Relaxed crystal structures

SrCa2Cl6 (P-31m), relaxed in r2SCAN+rVV10:
{"group": "P-31m", "cell": {"a": 6.961, "c": 6.189}, "sites": [["Sr", "1a", 0, 0, 0], ["Ca", "2d", "1/3", "2/3", 0.5], ["Cl", "6k", 0.3487, 0, 0.2571]]}

SrZnCl4 (I41/a), relaxed in r2SCAN+rVV10:
{"group": "I4_1/a", "origin": 2, "cell": {"a": 6.468, "c": 14.272}, "sites": [["Zn", "4a", 0, 0.25, 0.125], ["Sr", "4b", 0, 0.25, 0.625], ["Cl", "16f", 0.1575, -0.0075, 0.2074]]}

CaAuCl3 (P2/m), relaxed in r2SCAN+rVV10:
{"group": "P2/m", "cell": {"a": 5.263, "b": 4.106, "c": 6.943, "beta": 107.83}, "sites": [["Ca", "1a", 0, 0, 0], ["Au", "1h", 0.5, 0.5, 0.5], ["Cl", "1d", 0.5, 0, 0], ["Cl", "2n", 0.0767, 0.5, 0.2797]]}

CaGa2Cl6 (R-3), relaxed in r2SCAN+rVV10:
{"group": "R-3", "cell": {"a": 6.349, "c": 22.125}, "sites": [["Ca", "3a", 0, 0, 0], ["Ga", "6c", 0, 0, 0.4459], ["Cl", "18f", 0.3496, 0.3502, 0.0726]]}

CaBCl5 (Cm), relaxed in r2SCAN+rVV10:
{"group": "Cm", "cell": {"a": 7.551, "b": 7.342, "c": 8.001, "beta": 100.37}, "sites": [["Ca", "2a", 0, 0, 0], ["B", "2a", 1.0162, 0, 0.5495], ["Cl", "4b", 0.2625, 0.2472, 0.0377], ["Cl", "2a", 0.1409, 0, 0.3872], ["Cl", "4b", 0.9598, 0.2035, 0.6387]]}

CaBe2Cl6 (Cm), relaxed in r2SCAN+rVV10:
{"group": "Cm", "cell": {"a": 12.294, "b": 7.415, "c": 6.132, "beta": 119.98}, "sites": [["Ca", "2a", 0, 0, 0], ["Be", "4b", 0.1662, 0.2471, 0.6716], ["Cl", "4b", 0.3222, 0.2566, 0.6721], ["Cl", "4b", 0.0103, 0.2385, 0.3588], ["Cl", "4b", 0.1653, 0.2469, 0.9836]]}

CaICl3 (P2/m), relaxed in r2SCAN+rVV10:
{"group": "P2/m", "cell": {"a": 5.287, "b": 4.243, "c": 7.249, "beta": 103.72}, "sites": [["Ca", "1a", 0, 0, 0], ["I", "1h", 0.5, 0.5, 0.5], ["Cl", "1d", 0.5, 0, 0], ["Cl", "2n", 0.0567, 0.5, 0.2584]]}

CaAuCl3 (P2/m), relaxed in PBE0:
{"group": "P2/m", "cell": {"a": 5.295, "b": 4.331, "c": 7.204, "beta": 108.77}, "sites": [["Ca", "1a", 0, 0, 0], ["Au", "1h", 0.5, 0.5, 0.5], ["Cl", "1d", 0.5, 0, 0], ["Cl", "2n", 0.0873, 0.5, 0.2666]]}
